Relaxed point defects in BaBi2O6 (P-31m)

Each is one defect in a periodic cell, named by the atoms that it adds and removes. Nearby atoms may have rearranged, and its site needn't be the most stable one. Unless it was free, the lattice is the bulk crystal's, which may come from another functional.

Na in place of one Bi atom (Ba6Bi11NaO36, charge -4), loosely relaxed in r2SCAN:
54
Lattice="8.4089 4.8549 0 0 9.7098 0 0 0 11.5613" pbc="T T T"
Ba 0.021 0.13 0.193
Ba 2.673 4.8 0.194
Ba 5.713 9.622 0.197
O 1.866 2.887 1.539
O 7.175 6.647 1.547
O 7.786 9.889 1.53
O 1.736 6.756 1.649
O 4.498 7.83 1.646
O 2.185 9.688 1.649
O 4.821 4.827 1.767
O 4.622 11.474 1.762
O 7.376 12.83 1.756
Bi 2.738 1.656 2.888
Bi 0.001 6.403 2.886
Bi 5.666 6.509 2.891
Bi 2.807 8.093 2.872
Na 8.407 8.09 2.89
Bi 5.612 12.944 2.905
O 3.79 6.623 4.023
O 1.034 7.977 4.012
O 3.589 9.683 4.015
O 3.915 2.976 4.125
O 6.226 4.83 4.129
O 6.681 11.608 4.13
O 1.239 1.795 4.24
O 0.633 5.03 4.232
O 6.548 7.738 4.237
Ba 2.697 4.776 5.585
Ba 8.389 4.995 5.58
Ba 5.735 9.658 5.579
O 1.742 3.007 7.483
O 4.91 4.858 7.469
O 1.759 6.678 7.5
O 7.338 6.701 7.485
O 4.551 7.896 7.496
O 2.101 9.7 7.5
O 7.741 9.711 7.482
O 4.553 11.527 7.467
O 7.362 12.743 7.468
Bi 5.608 12.944 8.648
Bi 0.004 3.236 8.668
Bi 5.592 6.469 8.67
Bi 2.808 8.09 8.69
Bi 2.815 11.322 8.668
Bi 8.406 11.34 8.668
O 3.861 3.039 9.838
O 6.309 4.849 9.839
O 6.648 11.529 9.839
O 1.07 1.844 9.854
O 0.672 4.859 9.852
O 3.857 6.672 9.871
O 1.051 7.885 9.868
O 6.673 7.861 9.854
O 3.502 9.714 9.869

Na in place of one Bi atom (Ba6Bi11NaO36, charge -2), loosely relaxed in r2SCAN:
54
Lattice="8.4089 4.8549 0 0 9.7098 0 0 0 11.5613" pbc="T T T"
Ba 2.845 4.846 0.108
Ba -0.001 9.643 0.113
Ba 5.519 9.719 0.099
O 7.341 6.698 1.428
O 4.332 7.642 1.364
O 1.977 2.98 1.572
O 5.029 4.758 1.618
O 2.175 9.646 1.618
O 1.635 6.534 1.819
O 4.646 11.491 1.831
O 7.397 12.494 1.809
O 6.959 9.532 2.372
Bi 5.712 6.549 2.575
Bi 2.818 8.052 2.813
Bi 2.754 1.65 2.891
Na 0.17 3.147 2.875
Bi 5.651 12.957 2.964
Bi 8.398 11.203 3.201
O 6.438 8.631 3.402
O 6.374 5.03 3.956
O 4.093 6.769 3.966
O 3.583 9.653 3.951
O 1.214 1.664 4.211
O 3.952 3.006 4.163
O 1.198 7.834 4.159
O 0.675 4.86 4.343
O 6.761 11.851 4.414
Ba 2.855 4.886 5.666
Ba 0.029 9.685 5.667
Ba 5.559 9.782 5.678
O 7.346 6.722 7.434
O 4.539 7.856 7.418
O 2.158 9.716 7.448
O 1.772 3.077 7.516
O 4.953 4.836 7.47
O 1.724 6.688 7.473
O 7.698 9.719 7.512
O 4.551 11.552 7.498
O 7.36 12.732 7.528
Bi 5.611 6.477 8.639
Bi 2.811 8.085 8.639
Bi 2.793 1.621 8.67
Bi 8.407 8.092 8.671
Bi 8.408 11.322 8.699
Bi 5.617 12.944 8.699
O 1.023 1.782 9.826
O 3.865 6.679 9.809
O 6.642 7.896 9.826
O 3.481 9.7 9.845
O 3.878 2.979 9.892
O 0.655 4.843 9.904
O 6.282 4.873 9.866
O 1.092 7.856 9.868
O 6.68 11.564 9.922

Na in place of one Bi atom (Ba6Bi11NaO36), loosely relaxed in r2SCAN:
54
Lattice="8.4089 4.8549 0 0 9.7098 0 0 0 11.5613" pbc="T T T"
Ba 2.836 4.896 0.017
Ba 0.002 0.019 0.065
O 4.282 7.532 1.282
O 5.082 4.624 1.52
O 7.278 6.912 1.467
O 2.104 2.912 1.567
O 2.202 9.609 1.653
O 1.659 6.474 1.902
O 4.802 11.325 1.886
O 7.477 12.514 1.868
Bi 5.633 6.407 2.467
O 6.555 9.729 2.456
Bi 2.867 8.01 2.793
Na 0.257 3.097 2.885
Bi 2.866 11.298 2.888
Bi 5.713 12.933 2.98
Bi 0.072 6.483 3.308
O 6.061 8.887 3.315
O 6.432 5.037 3.874
O 4.112 6.689 3.906
O 3.814 9.601 3.886
O 3.996 3.005 4.123
O 1.345 1.576 4.22
O 0.456 4.809 4.317
O 1.34 7.855 4.253
O 6.832 11.945 4.493
Ba 2.789 4.841 5.715
Ba 8.388 14.515 5.76
Ba 5.635 9.866 5.889
O 7.342 6.748 7.402
O 4.525 7.868 7.383
O 2.151 9.734 7.423
O 1.762 3.088 7.524
O 4.944 4.824 7.454
O 1.691 6.684 7.478
O 7.72 9.737 7.535
O 4.535 11.588 7.515
O 7.335 12.712 7.552
Bi 5.6 6.482 8.587
Bi 2.793 8.091 8.601
Bi 2.784 1.628 8.669
Bi 5.6 3.246 8.738
Bi 8.4 8.099 8.672
Bi 8.399 11.331 8.752
O 1.011 1.785 9.818
O 3.872 6.713 9.786
O 6.639 7.868 9.805
O 3.443 9.697 9.825
O 3.859 2.976 9.919
O 0.631 4.836 9.94
O 6.27 4.904 9.859
O 1.096 7.873 9.885
O 6.661 11.566 9.955
Ba 5.484 9.615 11.449

Na in place of one Bi atom (Ba6Bi11NaO36, charge +2), loosely relaxed in r2SCAN:
54
Lattice="8.4089 4.8549 0 0 9.7098 0 0 0 11.5613" pbc="T T T"
Ba 2.961 4.877 0.041
Ba 0.025 9.441 0.014
Ba 5.37 9.877 0.023
O 0.716 2.544 0.727
O 8.04 8.128 0.855
O 8.264 9.429 0.957
O 1.652 6.816 1.588
O 2.347 9.769 1.574
O 4.254 11.894 1.6
O 7.236 12.414 1.618
O 5.282 4.943 1.704
O 4.664 7.76 1.746
Bi 2.839 8.095 2.782
Bi 5.601 12.912 2.925
Bi 0.073 6.606 3.033
Bi 2.862 11.226 3.056
Bi 5.466 6.417 3.211
Na 8.339 8.149 3.229
O 1.036 8.197 3.926
O 1.114 1.693 3.955
O 0.828 5.049 3.993
O 3.586 6.538 4.028
O 3.721 9.597 3.99
O 6.616 11.442 4.045
O 3.893 2.996 4.149
O 6.248 4.72 4.218
O 6.546 7.679 4.281
Ba 2.73 4.755 5.898
Ba 8.401 4.994 5.863
Ba 5.665 9.67 5.89
O 1.731 6.677 7.513
O 2.133 9.701 7.524
O 4.523 11.564 7.521
O 7.343 12.706 7.511
O 1.67 2.934 7.581
O 4.907 4.873 7.587
O 7.331 6.702 7.641
O 4.577 7.865 7.578
O 7.774 9.667 7.565
Bi 2.803 8.064 8.689
Bi 2.812 11.3 8.733
Bi 8.405 11.314 8.714
Bi 5.614 12.94 8.713
Bi 5.592 6.471 8.81
Bi 8.39 8.084 8.826
O 1.08 7.828 9.894
O 3.416 9.675 9.926
O 6.693 11.562 9.937
O 1.065 1.803 9.999
O 3.896 2.937 9.957
O 6.25 4.831 9.98
O 0.742 4.853 9.953
O 3.845 6.713 9.965
O 6.659 7.89 10.04

Na in place of one Bi atom (Ba6Bi11NaO36, charge +4), loosely relaxed in r2SCAN:
54
Lattice="8.4089 4.8549 0 0 9.7098 0 0 0 11.5613" pbc="T T T"
O 0.882 2.761 0.917
O 8.142 9.506 1.004
O 8.118 8.188 1.155
O 4.081 2.541 1.464
O 5.421 5.028 1.623
O 1.765 6.835 1.599
O 7.351 12.396 1.635
O 4.625 8.031 1.863
O 2.24 9.985 1.895
Bi 2.411 2.302 2.773
Bi 5.668 12.879 2.826
Bi 0.15 6.164 2.85
Bi 2.76 8.183 2.901
Bi 5.647 6.521 3.057
O 1.34 4.343 3.452
O 7.385 7.376 3.573
O 6.676 11.11 3.853
O 3.989 2.79 4.117
O 1.087 7.557 4.122
O 6.101 4.708 4.205
O 3.986 7.011 4.253
O 1.87 10.7 4.592
O 2.803 9.749 4.662
Na 0.033 3.201 5.513
Ba 3.063 4.984 5.846
Ba 5.364 9.904 5.923
Ba 8.232 14.208 5.923
O 1.624 3.054 7.439
O 1.623 6.737 7.378
O 7.328 6.735 7.448
O 4.484 7.823 7.399
O 7.708 9.648 7.42
O 2.066 9.73 7.416
O 7.136 12.498 7.419
O 5.034 4.854 7.479
O 4.403 11.694 7.458
Bi 2.696 1.639 8.624
Bi 2.737 8.089 8.586
Bi 8.356 11.288 8.648
Bi 5.543 3.238 8.75
Bi 5.579 6.508 8.669
Bi 8.35 8.092 8.74
O 3.81 6.729 9.804
O 0.988 7.883 9.771
O 3.37 9.711 9.791
O 0.988 1.801 9.878
O 3.806 2.933 9.913
O 0.694 4.859 9.86
O 6.205 4.884 9.917
O 6.595 7.919 9.901
O 6.655 11.56 9.904
Ba 3.017 4.954 11.491
Ba 5.26 9.956 11.536
Ba 8.385 14.378 11.524

Na in place of one Bi atom (Ba6Bi11NaO36, charge -3, atomic moments summing to 0.8 μB), loosely relaxed in r2SCAN:
54
Lattice="8.4089 4.8549 0 0 9.7098 0 0 0 11.5613" pbc="T T T"
Ba 0.02 0.123 0.149
Ba 2.664 4.801 0.148
Ba 5.716 9.635 0.159
O 1.828 2.872 1.55
O 7.835 9.865 1.521
O 7.179 6.649 1.579
O 4.823 4.836 1.747
O 1.758 6.748 1.663
O 4.523 7.869 1.696
O 2.162 9.685 1.68
O 4.582 11.492 1.722
O 7.358 12.788 1.706
Bi 2.753 1.643 2.891
Bi 0.006 6.425 2.87
Bi 5.643 6.486 2.903
Bi 2.806 8.09 2.893
Na 8.387 8.093 2.891
Bi 5.604 12.938 2.878
O 1.02 7.965 4.022
O 3.907 2.989 4.098
O 6.245 4.806 4.107
O 3.805 6.638 4.059
O 3.543 9.695 4.057
O 6.659 11.564 4.077
O 1.23 1.834 4.235
O 0.631 5.015 4.202
O 6.569 7.691 4.261
Ba 2.709 4.769 5.629
Ba 8.379 4.998 5.625
Ba 5.72 9.65 5.617
O 1.732 2.999 7.477
O 4.91 4.861 7.463
O 1.757 6.681 7.496
O 7.329 6.707 7.485
O 4.546 7.897 7.505
O 2.094 9.702 7.503
O 7.747 9.712 7.473
O 4.542 11.535 7.462
O 7.354 12.741 7.451
Bi 5.608 3.238 8.642
Bi 5.588 6.467 8.675
Bi 2.799 8.093 8.695
Bi 8.408 8.09 8.669
Bi 2.806 11.321 8.671
Bi 8.402 11.349 8.66
O 3.86 3.04 9.834
O 6.304 4.847 9.841
O 0.656 4.864 9.85
O 6.644 11.53 9.832
O 1.071 1.858 9.866
O 3.853 6.679 9.88
O 1.044 7.883 9.873
O 6.671 7.856 9.862
O 3.491 9.716 9.88

Na in place of one Bi atom (Ba6Bi11NaO36, charge -1, atomic moments summing to 0.8 μB), loosely relaxed in r2SCAN:
54
Lattice="8.4089 4.8549 0 0 9.7098 0 0 0 11.5613" pbc="T T T"
Ba 2.8 4.848 0.064
Ba 0.019 9.69 0.09
O 4.343 7.598 1.337
O 2.023 2.937 1.549
O 5.043 4.642 1.537
O 7.319 6.763 1.485
O 2.194 9.622 1.624
O 7.457 12.489 1.848
O 1.689 6.537 1.88
O 4.725 11.389 1.862
O 6.856 9.551 2.405
Bi 5.649 6.401 2.496
Bi 2.878 8.066 2.823
Bi 2.794 1.625 2.888
Na 0.221 3.112 2.888
Bi 5.666 12.897 2.958
Bi 0.084 6.473 3.28
O 6.367 8.724 3.359
O 6.393 4.982 3.901
O 4.131 6.723 3.933
O 3.715 9.636 3.915
O 1.271 1.634 4.226
O 3.975 3.003 4.153
O 1.304 7.878 4.241
O 0.606 4.848 4.296
O 6.803 11.86 4.441
Ba 0.003 0.008 5.712
Ba 2.831 4.85 5.689
Ba 5.546 9.847 5.803
O 7.324 6.748 7.425
O 4.52 7.867 7.409
O 2.15 9.732 7.434
O 1.747 3.087 7.521
O 4.932 4.844 7.473
O 1.704 6.679 7.473
O 7.682 9.736 7.514
O 4.531 11.585 7.506
O 7.333 12.732 7.535
Bi 5.595 6.488 8.629
Bi 2.783 8.089 8.618
Bi 2.778 1.634 8.669
Bi 5.597 3.255 8.721
Bi 8.38 8.111 8.67
Bi 8.393 11.33 8.709
O 1.004 1.799 9.818
O 3.853 6.704 9.804
O 6.621 7.901 9.825
O 3.441 9.703 9.832
O 3.86 2.98 9.907
O 0.624 4.85 9.915
O 6.279 4.896 9.866
O 1.074 7.873 9.865
O 6.661 11.573 9.928
Ba 5.452 9.697 11.534

Na in place of one Bi atom (Ba6Bi11NaO36, charge +1, atomic moments summing to 0.9 μB), loosely relaxed in r2SCAN:
54
Lattice="8.4089 4.8549 0 0 9.7098 0 0 0 11.5613" pbc="T T T"
Ba 2.864 4.807 0.018
Ba 5.401 9.819 0.002
O 0.737 2.808 1.141
O 8.071 9.672 1.139
O 7.962 8.301 1.175
O 1.714 6.781 1.566
O 2.303 9.791 1.618
O 4.273 11.847 1.578
O 7.313 12.506 1.571
O 5.241 4.965 1.655
O 4.645 7.79 1.745
Bi 2.814 8.09 2.795
Bi 5.641 12.92 2.836
Bi 0.077 6.512 2.933
Bi 2.895 11.231 3.084
Bi 5.465 6.43 3.174
Na 0.024 3.24 3.449
O 0.995 8.145 3.874
O 6.59 11.383 3.91
O 3.6 6.531 4.024
O 3.736 9.577 3.992
O 3.944 3.049 4.089
O 6.318 4.729 4.122
O 0.805 5.095 4.104
O 1.263 1.686 4.179
O 6.531 7.661 4.292
Ba -0.001 0.062 5.857
Ba 2.732 4.742 5.878
Ba 5.682 9.671 5.865
O 1.673 2.931 7.526
O 1.721 6.669 7.491
O 7.76 9.646 7.545
O 2.158 9.669 7.48
O 4.515 11.55 7.492
O 7.33 12.667 7.49
O 4.915 4.846 7.553
O 7.328 6.673 7.602
O 4.567 7.843 7.562
Bi 2.791 8.045 8.679
Bi 2.785 11.287 8.691
Bi 8.404 11.29 8.705
Bi 5.607 12.919 8.7
Bi 5.594 6.443 8.782
Bi 8.397 8.052 8.794
O 1.076 1.794 9.945
O 3.885 2.921 9.923
O 0.743 4.835 9.9
O 3.829 6.671 9.939
O 1.045 7.851 9.871
O 3.405 9.662 9.905
O 6.662 11.507 9.893
O 6.265 4.804 9.957
O 6.652 7.848 10.002
Ba 0.069 9.598 11.547

Na in place of one Bi atom (Ba6Bi11NaO36, charge +3, atomic moments summing to 0.8 μB), loosely relaxed in r2SCAN:
54
Lattice="8.4089 4.8549 0 0 9.7098 0 0 0 11.5613" pbc="T T T"
O 0.867 2.763 0.991
O 8.067 9.522 1.061
O 4.084 2.582 1.448
O 8.114 8.197 1.372
O 1.695 6.826 1.494
O 5.399 5.148 1.64
O 7.279 12.391 1.559
O 4.573 8.114 1.864
O 2.115 10.026 1.97
Bi 2.393 2.399 2.746
Bi 0.085 6.138 2.786
Bi 2.667 8.162 2.781
Bi 5.664 12.943 2.806
Bi 5.57 6.607 3.126
O 1.282 4.346 3.495
O 6.65 11.247 3.863
O 0.959 7.686 3.966
O 3.974 2.924 4.087
O 3.753 6.899 4.126
O 6.838 7.786 4.085
O 6.171 4.775 4.164
O 2.758 9.671 4.75
O 2.141 10.811 4.792
Na 0.083 3.253 5.558
Ba 5.481 9.771 5.835
Ba 3.075 4.955 5.854
Ba 8.228 14.22 5.911
O 1.673 3.01 7.423
O 5.107 4.806 7.435
O 1.663 6.706 7.356
O 4.511 7.754 7.367
O 7.74 9.599 7.416
O 2.062 9.677 7.431
O 4.47 11.592 7.425
O 7.219 12.488 7.415
O 7.383 6.69 7.457
Bi 2.78 8.049 8.575
Bi 8.406 11.239 8.629
Bi 2.748 11.295 8.597
Bi 5.623 6.461 8.651
Bi 8.399 8.053 8.746
Bi 5.585 12.89 8.701
O 0.76 4.823 9.827
O 3.847 6.665 9.776
O 1.05 7.813 9.778
O 3.44 9.663 9.778
O 1.049 1.76 9.858
O 3.849 2.904 9.873
O 6.237 4.825 9.892
O 6.628 7.872 9.89
O 6.7 11.519 9.873
Ba 2.989 4.922 11.452
Ba 0.003 9.512 11.479
Ba 5.331 9.976 11.529
